Relaxed crystal structures

SrScO2 (P4/mmm), relaxed in r2SCAN:
{"group": "P4/mmm", "cell": {"a": 4.044, "c": 8.363}, "sites": [["Sr", "2g", 0, 0, 0.2954], ["Sc", "1c", 0.5, 0.5, 0], ["Sc", "1d", 0.5, 0.5, 0.5], ["O", "2e", 0, 0.5, 0.5], ["O", "2h", 0.5, 0.5, 0.2354]]}

SrScO2 (R-3m), relaxed in r2SCAN:
{"group": "R-3m", "cell": {"a": 3.308, "c": 17.007}, "sites": [["Sr", "3a", 0, 0, 0], ["Sc", "3b", 0, 0, 0.5], ["O", "6c", 0, 0, 0.2335]]}

SrScO2 (P4/mmm), relaxed in r2SCAN:
{"group": "P4/mmm", "cell": {"a": 4.149, "c": 3.55}, "sites": [["Sr", "1a", 0, 0, 0], ["Sc", "1d", 0.5, 0.5, 0.5], ["O", "2e", 0, 0.5, 0.5]]}

SrScO2 (P21/m), relaxed in r2SCAN:
{"group": "P2_1/m", "cell": {"a": 5.443, "b": 6.267, "c": 46.445, "beta": 88.87}, "sites": [["Sc", "2a", 0, 0, 0], ["Sc", "2e", 0.4968, 0.25, 0.9961], ["O", "2e", 0.8134, 0.25, 0.0216], ["O", "2e", 0.8395, 0.75, 0.0238], ["O", "4f", 0.3299, 0.0024, 0.0251], ["Sr", "2e", 0.5269, 0.25, 0.0636], ["Sr", "2e", 0.1287, 0.75, 0.0637], ["O", "2e", 0.7991, 0.25, 0.1057], ["O", "2e", 0.8259, 0.75, 0.1035], ["O", "4f", 0.3168, 0.0024, 0.1022], ["Sc", "4f", 0.9784, -0.0001, 0.1273], ["Sc", "2e", 0.4738, 0.25, 0.1312], ["Sc", "2e", 0.4828, 0.75, 0.1234], ["O", "2e", 0.1576, 0.75, 0.1489], ["O", "2e", 0.1308, 0.25, 0.1511], ["O", "4f", 0.64, 0.9976, 0.1524], ["Sr", "2e", 0.4305, 0.75, 0.1912], ["Sr", "2e", 0.8272, 0.25, 0.1908], ["O", "2e", 0.1443, 0.75, 0.2332], ["O", "2e", 0.1161, 0.25, 0.2305], ["O", "4f", 0.6262, 0.9973, 0.2295], ["Sc", "4f", 0.9566, -0.0002, 0.2544], ["Sc", "2e", 0.4521, 0.25, 0.2502], ["Sc", "2e", 0.4575, 0.75, 0.2593], ["O", "2e", 0.7678, 0.25, 0.2759], ["O", "2e", 0.7982, 0.75, 0.2782], ["O", "4f", 0.2847, 0.0039, 0.2798], ["Sr", "2e", 0.4989, 0.25, 0.3174], ["Sr", "2e", 0.0598, 0.75, 0.3193], ["Sr", "2e", 0.0165, 0.25, 0.3933], ["Sr", "2e", 0.5223, 0.75, 0.3935], ["Sr", "2e", 0.506, 0.25, 0.4647], ["Sr", "2e", 0.0069, 0.75, 0.4643]]}

SrScO2 (P21/m), relaxed in r2SCAN:
{"group": "P2_1/m", "cell": {"a": 5.454, "b": 6.27, "c": 9.396, "beta": 84.55}, "sites": [["Sc", "2a", 0, 0, 0], ["Sc", "2e", 0.5015, 0.25, 0.9742], ["O", "2e", 0.7968, 0.25, 0.1043], ["O", "2e", 0.8262, 0.75, 0.1187], ["O", "4f", 0.3123, 0.0035, 0.1258], ["Sr", "2e", 0.4979, 0.25, 0.3098], ["Sr", "2e", 0.0646, 0.75, 0.3214]]}

SrScO2 (P21/m), relaxed in r2SCAN:
{"group": "P2_1/m", "cell": {"a": 11.203, "b": 3.256, "c": 36.788, "beta": 87.25}, "sites": [["Sr", "2e", 0.6415, 0.25, 0.0671], ["Sr", "2e", 0.1428, 0.75, 0.0644], ["Sr", "2e", 0.3197, 0.75, 0.1972], ["Sr", "2e", 0.8122, 0.25, 0.1973], ["Sr", "2e", 0.6169, 0.25, 0.3346], ["Sr", "2e", 0.0903, 0.75, 0.3253], ["Sr", "2e", 0.3097, 0.25, 0.3844], ["Sr", "2e", 0.9029, 0.75, 0.414], ["Sr", "2e", 0.5598, 0.75, 0.4489], ["Sr", "2e", 0.1766, 0.25, 0.4824], ["Sc", "2e", 0.8895, 0.75, 0.0203], ["Sc", "2e", 0.3876, 0.75, 0.0187], ["Sc", "2e", 0.375, 0.25, 0.1114], ["Sc", "2e", 0.8732, 0.25, 0.1125], ["Sc", "2e", 0.5819, 0.75, 0.1523], ["Sc", "2e", 0.0873, 0.75, 0.15], ["Sc", "2e", 0.0722, 0.25, 0.2409], ["Sc", "2e", 0.5699, 0.25, 0.2471], ["Sc", "2e", 0.8507, 0.75, 0.2795], ["Sc", "2e", 0.3443, 0.75, 0.2841], ["O", "2e", 0.7825, 0.25, 0.0055], ["O", "2e", 0.5713, 0.75, 0.0194], ["O", "2e", 0.0152, 0.25, 0.0307], ["O", "2e", 0.3327, 0.25, 0.0548], ["O", "2e", 0.8278, 0.75, 0.0766], ["O", "2e", 0.5047, 0.75, 0.1013], ["O", "2e", 0.0571, 0.25, 0.112], ["O", "2e", 0.2637, 0.75, 0.1257], ["O", "2e", 0.6948, 0.25, 0.1376], ["O", "2e", 0.9022, 0.75, 0.1503], ["O", "2e", 0.4536, 0.25, 0.1624], ["O", "2e", 0.1335, 0.25, 0.1855], ["O", "2e", 0.6232, 0.75, 0.2097], ["O", "2e", 0.9428, 0.75, 0.2301], ["O", "2e", 0.3882, 0.25, 0.2455], ["O", "2e", 0.1753, 0.75, 0.2564], ["O", "2e", 0.7427, 0.25, 0.2686], ["O", "2e", 0.5305, 0.75, 0.2863], ["O", "2e", -0.0258, 0.25, 0.291], ["O", "2e", 0.2786, 0.25, 0.318]]}

SrScO2 (Fd-3m), relaxed in r2SCAN:
{"group": "Fd-3m", "origin": 2, "cell": {"a": 9.515}, "sites": [["Sr", "16c", 0, 0, 0], ["Sc", "16d", 0.5, 0.5, 0.5], ["O", "32e", 0.2652, 0.2652, 0.2652]]}

SrSc2O4 (P21/m), relaxed in r2SCAN:
{"group": "P2_1/m", "cell": {"a": 5.45, "b": 6.263, "c": 6.173, "beta": 106.79}, "sites": [["Sc", "2a", 0, 0, 0], ["Sc", "2e", 0.4847, 0.25, 0.9642], ["O", "2e", 0.8714, 0.25, 0.1678], ["O", "2e", 0.9054, 0.75, 0.1887], ["O", "4f", 0.3985, 0.0035, 0.1973], ["Sr", "2e", 0.6972, 0.25, 0.4919]]}

SrScO2 (P21/m), relaxed in r2SCAN+rVV10:
{"group": "P2_1/m", "cell": {"a": 5.439, "b": 6.25, "c": 9.356, "beta": 84.47}, "sites": [["Sc", "2a", 0, 0, 0], ["Sc", "2e", 0.5011, 0.25, 0.9744], ["O", "2e", 0.7968, 0.25, 0.1048], ["O", "2e", 0.8257, 0.75, 0.1195], ["O", "4f", 0.312, 0.0039, 0.1261], ["Sr", "2e", 0.4978, 0.25, 0.3108], ["Sr", "2e", 0.0651, 0.75, 0.3219]]}

SrScO2 (P4/mmm), relaxed in r2SCAN+rVV10:
{"group": "P4/mmm", "cell": {"a": 4.14, "c": 3.527}, "sites": [["Sr", "1a", 0, 0, 0], ["Sc", "1d", 0.5, 0.5, 0.5], ["O", "2e", 0, 0.5, 0.5]]}

SrScO2 (C2/c), relaxed in r2SCAN:
{"group": "C2/c", "cell": {"a": 55.303, "b": 5.622, "c": 5.761, "beta": 95.51}, "sites": [["Sr", "8f", 0.0307, 0.2495, 0.0341], ["Sr", "8f", 0.0949, 0.2434, 0.598], ["Sr", "8f", 0.1622, 0.2375, 0.6371], ["Sc", "8f", 0.1294, 0.2617, 0.1274], ["Sc", "8f", 0.2017, 0.2514, 0.205], ["Sc", "8f", 0.2294, 0.228, 0.7822], ["O", "8f", 0.1198, 0.4972, 0.3721], ["O", "8f", 0.1269, 0.0039, 0.8719], ["O", "8f", 0.1652, 0.3171, 0.1856], ["O", "8f", 0.1969, 0.0733, 0.8715], ["O", "8f", 0.2125, 0.4427, 0.5156], ["O", "8f", 0.2376, 0.1058, 0.1548]]}

SrSc2O4 (P21/m), relaxed in r2SCAN:
{"group": "P2_1/m", "cell": {"a": 6.171, "b": 4.127, "c": 7.755, "beta": 78.43}, "sites": [["Sr", "2e", 0.7306, 0.75, 0.0714], ["Sc", "2e", 0.6573, 0.25, 0.3851], ["Sc", "2e", 0.1557, 0.25, 0.3661], ["O", "2e", 0.6443, 0.75, 0.4262], ["O", "2e", 0.1402, 0.75, 0.4317], ["O", "2e", 0.4614, 0.25, 0.1883], ["O", "2e", 0.9451, 0.25, 0.1866]]}

SrScO2 (C2/m), relaxed in r2SCAN:
{"group": "C2/m", "cell": {"a": 115.283, "b": 4.136, "c": 6.208, "beta": 88.37}, "sites": [["Sc", "4i", 0.2425, 0, 0.1323], ["Sc", "4i", 0.2412, 0, 0.6264], ["O", "4i", 0.7451, 0, 0.1283], ["O", "4i", 0.7455, 0, 0.6253], ["O", "4i", 0.2295, 0, 0.8937], ["O", "4i", 0.2294, 0, 0.377], ["Sr", "4i", 0.7218, 0, 0.1371], ["Sc", "4i", 0.1767, 0, 0.9145], ["Sc", "4i", 0.1754, 0, 0.4086], ["O", "4i", 0.6794, 0, 0.9104], ["O", "4i", 0.6797, 0, 0.4075], ["O", "4i", 0.1637, 0, 0.6759], ["O", "4i", 0.1636, 0, 0.1591], ["Sr", "4i", 0.656, 0, 0.9191], ["Sc", "4i", 0.6918, 0, 0.6499], ["Sc", "4i", 0.693, 0, 0.1559], ["O", "4i", 0.1891, 0, 0.6539], ["O", "4i", 0.1887, 0, 0.1569], ["O", "4i", 0.7047, 0, 0.8885], ["O", "4i", 0.7048, 0, 0.4053], ["Sr", "4i", 0.2124, 0, 0.6452], ["Sc", "4i", 0.111, 0, 0.6962], ["Sc", "4i", 0.1096, 0, 0.1903], ["O", "4i", 0.6135, 0, 0.6919], ["O", "4i", 0.614, 0, 0.189], ["O", "4i", 0.098, 0, 0.456], ["O", "4i", 0.0978, 0, 0.9418], ["Sr", "4i", 0.5905, 0, 0.7006], ["Sc", "4i", 0.626, 0, 0.4312], ["Sc", "4i", 0.6272, 0, 0.9379], ["O", "4i", 0.1233, 0, 0.4362], ["O", "4i", 0.123, 0, 0.9378], ["O", "4i", 0.6389, 0, 0.6703], ["O", "4i", 0.639, 0, 0.187], ["Sr", "4i", 0.1466, 0, 0.4274], ["Sr", "4i", 0.0805, 0, 0.2078], ["Sr", "4i", 0.057, 0, 0.72], ["Sr", "4i", 0.5448, 0, 0.2264], ["Sr", "4i", 0.5236, 0, 0.7376], ["Sr", "4i", 0.0105, 0, 0.2445]]}
